Relaxed structures: β-Ga2O3/β-AlGaO3 on β-AlIn0.25Ga0.75O3(001)

Each layer is strained to the substrate's lattice, and an alloy is one ordered cell. In a superlattice, the layers' middles were held while the interfaces relaxed.

A superlattice of the two layers (Al10Ga30O60), relaxed in r2SCAN:
100
Lattice="12.213 0 0 0 3.021 0 5.1749 0 27.8672" pbc="T T T"
O 1.805 0 0.636
O 7.912 1.51 0.636
Ga 10.84 0 1.148
Ga 4.733 1.51 1.148
O 5.757 0 1.426
O 11.864 1.51 1.426
Al 7.611 0 1.732
Al 1.505 1.51 1.732
O 9.435 0 2.394
O 3.328 1.51 2.394
O 1.345 0 3.098
O 7.451 1.51 3.098
Al 3.17 0 3.754
Al 9.277 1.51 3.754
O 5.025 0 4.046
O 11.131 1.51 4.046
Ga 12.151 0 4.346
Ga 6.045 1.51 4.346
O 8.98 0 4.855
O 2.873 1.51 4.855
O 12.582 0 6.126
O 6.476 1.51 6.126
Ga 9.41 0 6.635
Ga 3.304 1.51 6.635
O 4.325 0 6.93
O 10.432 1.51 6.93
Al 6.177 0 7.227
Al 12.284 1.51 7.227
O 8.003 0 7.881
O 1.896 1.51 7.881
O 12.127 0 8.59
O 6.021 1.51 8.59
Al 1.739 0 9.245
Al 7.846 1.51 9.245
O 3.592 0 9.541
O 9.698 1.51 9.541
Ga 10.72 0 9.838
Ga 4.613 1.51 9.838
O 7.548 0 10.344
O 13.655 1.51 10.344
O 11.14 0 11.619
O 5.033 1.51 11.619
Ga 7.982 0 12.122
Ga 14.089 1.51 12.122
O 2.883 0 12.434
O 8.989 1.51 12.434
Al 4.734 0 12.723
Al 10.841 1.51 12.723
O 6.572 0 13.357
O 12.679 1.51 13.357
O 10.663 0 14.07
O 4.557 1.51 14.07
Ga 12.54 0 14.778
Ga 6.434 1.51 14.778
O 14.443 0 15.125
O 8.337 1.51 15.125
Ga 9.349 0 15.398
Ga 3.242 1.51 15.398
O 6.069 0 15.937
O 12.176 1.51 15.937
O 9.81 0 17.173
O 3.704 1.51 17.173
Ga 6.542 0 17.709
Ga 12.649 1.51 17.709
O 13.647 0 17.999
O 7.54 1.51 17.999
Ga 15.55 0 18.336
Ga 9.443 1.51 18.336
O 5.223 0 19.027
O 11.33 1.51 19.027
O 9.276 0 19.739
O 15.383 1.51 19.739
Ga 11.162 0 20.429
Ga 5.056 1.51 20.429
O 13.065 0 20.766
O 6.959 1.51 20.766
Ga 7.957 0 21.057
Ga 14.064 1.51 21.057
O 4.692 0 21.591
O 10.798 1.51 21.591
O 8.425 0 22.83
O 14.531 1.51 22.83
Ga 5.159 0 23.364
Ga 11.265 1.51 23.364
O 12.265 0 23.65
O 6.158 1.51 23.65
Ga 14.166 0 23.994
Ga 8.059 1.51 23.994
O 16.052 0 24.681
O 9.945 1.51 24.681
O 7.895 0 25.399
O 14.002 1.51 25.399
Ga 9.783 0 26.082
Ga 15.889 1.51 26.082
O 11.685 0 26.405
O 5.579 1.51 26.405
Ga 6.573 0 26.718
Ga 12.68 1.51 26.718
O 15.528 0 27.249
O 9.422 1.51 27.249
